Relaxed structures: Ni(111) on SnO2(101) (rutile structure)

The metal film is strained to fit the substrate, and the learned potential PET-MAD placed it. DFT then relaxed the substrate's upper half and the film's two nearest planes, with the rest of the film rigid.

The substrate's slab alone (48 O and 24 Sn atoms), relaxed in r2SCAN+rVV10:
72
Lattice="0 4.746 0 -17.1677 0 0 0 0 28.2729" pbc="T T F"
O -16.184 3.252 5.5
O -10.462 3.252 5.5
O -4.739 3.252 5.5
O -13.323 3.865 5.5
O -7.601 3.865 5.5
O -1.878 3.865 5.5
Sn -12.085 2.555 6.372
Sn -6.362 2.555 6.372
Sn -0.639 2.555 6.372
Sn -14.946 4.562 6.372
Sn -9.223 4.562 6.372
Sn -3.501 4.562 6.372
O -16.656 0.908 7.063
O -10.933 0.908 7.063
O -5.211 0.908 7.063
O -13.795 1.464 7.063
O -8.072 1.464 7.063
O -2.349 1.464 7.063
O -12.277 3.292 8.25
O -6.555 3.292 8.25
O -0.832 3.292 8.25
O -15.139 3.826 8.251
O -9.416 3.826 8.251
O -3.694 3.826 8.251
Sn -16.811 0.045 8.975
Sn -11.088 0.045 8.975
Sn -5.366 0.045 8.975
Sn -13.949 2.327 8.975
Sn -8.227 2.327 8.975
Sn -2.504 2.327 8.975
O -12.74 0.922 9.797
O -7.017 0.922 9.797
O -1.295 0.922 9.797
O -15.601 1.451 9.797
O -9.879 1.451 9.797
O -4.156 1.451 9.797
O -14.044 3.269 10.83
O -8.321 3.269 10.83
O -2.599 3.269 10.83
O -16.905 3.85 10.83
O -11.183 3.85 10.83
O -5.46 3.85 10.83
Sn -15.716 2.419 11.648
Sn -9.994 2.419 11.648
Sn -4.271 2.419 11.648
Sn -12.855 4.7 11.648
Sn -7.133 4.7 11.648
Sn -1.41 4.7 11.648
O -14.534 0.91 12.368
O -8.811 0.91 12.368
O -3.089 0.91 12.368
O -11.672 1.463 12.368
O -5.95 1.463 12.368
O -0.227 1.463 12.368
O -15.869 3.278 13.56
O -10.147 3.278 13.56
O -4.424 3.278 13.56
O -13.008 3.841 13.56
O -7.285 3.841 13.56
O -1.563 3.841 13.56
Sn -14.722 0.183 14.249
Sn -9 0.183 14.249
Sn -3.277 0.183 14.249
Sn -11.861 2.19 14.249
Sn -6.138 2.19 14.249
Sn -0.416 2.19 14.249
O -16.347 0.878 15.12
O -10.625 0.878 15.12
O -4.902 0.878 15.12
O -13.486 1.495 15.12
O -7.763 1.495 15.12
O -2.041 1.495 15.12

The strained film alone (64 Ni atoms), relaxed in r2SCAN+rVV10:
64
Lattice="0 4.746 0 -17.1677 0 0 0 0 28.2729" pbc="T T F"
Ni -13.775 0.895 17.395
Ni -9.483 0.895 17.395
Ni -5.191 0.895 17.395
Ni -0.9 0.895 17.395
Ni -15.921 2.081 17.395
Ni -11.629 2.081 17.395
Ni -7.338 2.081 17.395
Ni -3.045 2.081 17.395
Ni -13.775 3.268 17.395
Ni -9.483 3.268 17.395
Ni -5.191 3.268 17.395
Ni -0.9 3.268 17.395
Ni -15.921 4.454 17.395
Ni -11.629 4.454 17.395
Ni -7.338 4.454 17.395
Ni -3.045 4.454 17.395
Ni -16.665 0.895 19.392
Ni -12.373 0.895 19.392
Ni -8.081 0.895 19.392
Ni -3.789 0.895 19.392
Ni -14.519 2.081 19.392
Ni -10.227 2.081 19.392
Ni -5.935 2.081 19.392
Ni -1.643 2.081 19.392
Ni -16.665 3.268 19.392
Ni -12.373 3.268 19.392
Ni -8.081 3.268 19.392
Ni -3.789 3.268 19.392
Ni -14.519 4.454 19.392
Ni -10.227 4.454 19.392
Ni -5.935 4.454 19.392
Ni -1.643 4.454 19.392
Ni -15.261 0.894 21.4
Ni -10.969 0.894 21.4
Ni -6.677 0.894 21.4
Ni -2.385 0.894 21.4
Ni -13.115 2.081 21.4
Ni -8.823 2.081 21.4
Ni -4.531 2.081 21.4
Ni -0.239 2.081 21.4
Ni -15.261 3.267 21.4
Ni -10.969 3.267 21.4
Ni -6.677 3.267 21.4
Ni -2.385 3.267 21.4
Ni -13.115 4.454 21.4
Ni -8.823 4.454 21.4
Ni -4.531 4.454 21.4
Ni -0.239 4.454 21.4
Ni -13.83 0.894 23.401
Ni -9.538 0.894 23.401
Ni -5.246 0.894 23.401
Ni -0.954 0.894 23.401
Ni -15.976 2.081 23.401
Ni -11.684 2.081 23.401
Ni -7.392 2.081 23.401
Ni -3.1 2.081 23.401
Ni -13.83 3.267 23.401
Ni -9.538 3.267 23.401
Ni -5.246 3.267 23.401
Ni -0.954 3.267 23.401
Ni -15.976 4.454 23.401
Ni -11.684 4.454 23.401
Ni -7.392 4.454 23.401
Ni -3.1 4.454 23.401
